Relaxed structures: TiN(001) on In2O3(0001) (corundum structure)

The metal film is strained to fit the substrate, and the learned potential PET-MAD placed it. DFT then relaxed the substrate's upper half and the film's two nearest planes, with the rest of the film rigid.

The substrate's slab alone (40 In and 60 O atoms), relaxed in r2SCAN+rVV10:
100
Lattice="8.2459 4.7608 0 -2.7487 14.2823 0 0 0 27.3299" pbc="T T F"
In 2.747 1.589 5.5
In -0.002 6.35 5.5
In 5.496 6.35 5.5
In 2.747 11.11 5.5
In 5.496 15.871 5.5
O 0.769 1.693 5.641
O 3.828 3.248 5.644
O 0.897 4.583 5.643
O 6.395 4.583 5.643
O 3.518 6.454 5.641
O 1.08 8.009 5.644
O 6.577 8.009 5.644
O 3.646 9.344 5.643
O 0.769 11.215 5.641
O 6.266 11.215 5.641
O -1.669 12.77 5.644
O 3.828 12.77 5.644
O 0.897 14.105 5.643
O 6.395 14.105 5.643
O 3.518 15.975 5.641
In -0.001 0.001 6.588
In 2.748 4.762 6.588
In 0 9.523 6.588
In 5.497 9.523 6.588
In 2.748 14.283 6.588
In 0 3.174 7.047
In 5.497 3.174 7.047
In 2.749 7.935 7.047
In 0 12.696 7.047
In 5.497 12.696 7.047
O 1.918 3.316 8.079
O 4.413 4.764 8.082
O 1.915 6.201 8.082
O 7.412 6.201 8.082
O -0.831 8.077 8.079
O 4.667 8.077 8.079
O 1.664 9.524 8.082
O 7.161 9.524 8.082
O -0.834 10.962 8.082
O 4.664 10.962 8.082
O 1.918 12.838 8.079
O -1.085 14.285 8.082
O 4.413 14.285 8.082
O 1.915 15.723 8.082
O 4.667 17.598 8.079
In 2.749 1.587 8.978
In 0 6.348 8.978
In 5.497 6.348 8.978
In 2.749 11.108 8.978
In 5.497 15.869 8.978
In -0.001 -0.001 9.599
In 2.748 4.76 9.599
In -0.001 9.521 9.599
In 5.497 9.521 9.599
In 2.748 14.281 9.599
O 1.077 1.575 10.532
O 3.573 3.038 10.533
O 0.844 4.904 10.532
O 6.341 4.904 10.532
O 3.825 6.336 10.532
O 0.825 7.799 10.533
O 6.322 7.799 10.533
O 3.593 9.665 10.532
O 1.077 11.097 10.532
O 6.574 11.097 10.532
O -1.924 12.56 10.533
O 3.573 12.56 10.533
O 0.844 14.426 10.532
O 6.341 14.426 10.532
O 3.825 15.857 10.532
In -0.002 3.172 11.558
In 5.496 3.172 11.558
In 2.747 7.932 11.558
In -0.002 12.693 11.558
In 5.496 12.693 11.558
In 2.746 1.584 12.024
In -0.002 6.345 12.024
In 5.495 6.345 12.024
In 2.747 11.106 12.024
In 5.495 15.867 12.024
O 1.664 3.098 12.954
O -0.772 4.651 12.953
O 4.726 4.651 12.953
O 1.85 6.526 12.953
O 7.347 6.526 12.953
O -1.085 7.858 12.954
O 4.413 7.858 12.954
O 1.977 9.412 12.953
O -0.899 11.287 12.953
O 4.599 11.287 12.953
O 1.664 12.619 12.954
O -0.772 14.172 12.953
O 4.726 14.172 12.953
O 1.85 16.047 12.953
O 4.412 17.38 12.954
In 2.746 4.758 13.069
In -0.002 9.519 13.069
In 5.495 9.519 13.069
In 2.746 14.28 13.069
In 5.495 19.04 13.069

The strained film alone (60 N and 60 Ti atoms), relaxed in r2SCAN+rVV10:
120
Lattice="8.2459 4.7608 0 -2.7487 14.2823 0 0 0 27.3299" pbc="T T F"
N 0.293 0.431 15.304
N 2.309 2.653 15.304
N 0.11 4.557 15.304
N 4.324 4.875 15.304
N 2.126 6.779 15.304
N 6.34 7.097 15.304
N -0.073 8.683 15.304
N 4.141 9.001 15.304
N 1.942 10.905 15.304
N 6.157 11.223 15.304
N -0.257 12.809 15.304
N 3.958 13.127 15.304
N 1.759 15.031 15.304
N 5.974 15.348 15.304
N 3.775 17.253 15.304
Ti 0.202 2.495 15.464
Ti 4.416 2.812 15.464
Ti 2.217 4.716 15.464
Ti 6.432 5.034 15.464
Ti 0.018 6.62 15.464
Ti 4.233 6.938 15.464
Ti 2.034 8.842 15.464
Ti 6.249 9.16 15.464
Ti -0.165 10.746 15.464
Ti 4.05 11.064 15.464
Ti -2.364 12.651 15.464
Ti 1.851 12.968 15.464
Ti 6.066 13.286 15.464
Ti -0.348 14.873 15.464
Ti 3.867 15.19 15.464
Ti 0.293 0.432 17.477
N 0.202 2.495 17.47
Ti 2.309 2.654 17.477
N 4.416 2.812 17.47
Ti 0.11 4.558 17.477
N 2.217 4.717 17.47
Ti 4.325 4.875 17.477
N 6.432 5.034 17.47
N 0.018 6.621 17.47
Ti 2.126 6.78 17.477
N 4.233 6.938 17.47
Ti 6.34 7.097 17.477
Ti -0.073 8.684 17.477
N 2.034 8.842 17.47
Ti 4.141 9.001 17.477
N 6.249 9.16 17.47
N -0.165 10.747 17.47
Ti 1.943 10.906 17.477
N 4.05 11.064 17.47
Ti 6.157 11.223 17.477
N -2.364 12.651 17.47
Ti -0.256 12.81 17.477
N 1.851 12.969 17.47
Ti 3.958 13.127 17.477
N 6.065 13.286 17.47
N -0.348 14.873 17.47
Ti 1.759 15.032 17.477
N 3.866 15.19 17.47
Ti 5.974 15.349 17.477
Ti 3.775 17.253 17.477
N 0.293 0.431 19.607
Ti 0.201 2.494 19.607
N 2.308 2.653 19.607
Ti 4.415 2.812 19.607
N 0.109 4.557 19.607
Ti 2.216 4.716 19.607
N 4.324 4.875 19.607
Ti 6.431 5.033 19.607
Ti 0.018 6.62 19.607
N 2.125 6.779 19.607
Ti 4.232 6.938 19.607
N 6.339 7.096 19.607
N -0.074 8.683 19.607
Ti 2.033 8.842 19.607
N 4.141 9.001 19.607
Ti 6.248 9.159 19.607
Ti -0.166 10.746 19.607
N 1.942 10.905 19.607
Ti 4.049 11.063 19.607
N 6.156 11.222 19.607
Ti -2.365 12.65 19.607
N -0.257 12.809 19.607
Ti 1.85 12.968 19.607
N 3.957 13.127 19.607
Ti 6.065 13.285 19.607
Ti -0.349 14.872 19.607
N 1.758 15.031 19.607
Ti 3.866 15.19 19.607
N 5.973 15.348 19.607
N 3.774 17.253 19.607
Ti 0.292 0.431 21.719
N 0.201 2.494 21.719
Ti 2.308 2.653 21.719
N 4.415 2.812 21.719
Ti 0.109 4.557 21.719
N 2.216 4.716 21.719
Ti 4.324 4.875 21.719
N 6.431 5.033 21.719
N 0.018 6.62 21.719
Ti 2.125 6.779 21.719
N 4.232 6.938 21.719
Ti 6.339 7.096 21.719
Ti -0.074 8.683 21.719
N 2.033 8.842 21.719
Ti 4.141 9.001 21.719
N 6.248 9.159 21.719
N -0.166 10.746 21.719
Ti 1.942 10.905 21.719
N 4.049 11.063 21.719
Ti 6.156 11.222 21.719
N -2.365 12.65 21.719
Ti -0.257 12.809 21.719
N 1.85 12.968 21.719
Ti 3.957 13.127 21.719
N 6.065 13.285 21.719
N -0.349 14.872 21.719
Ti 1.758 15.031 21.719
N 3.866 15.19 21.719
Ti 5.973 15.348 21.719
Ti 3.774 17.253 21.719
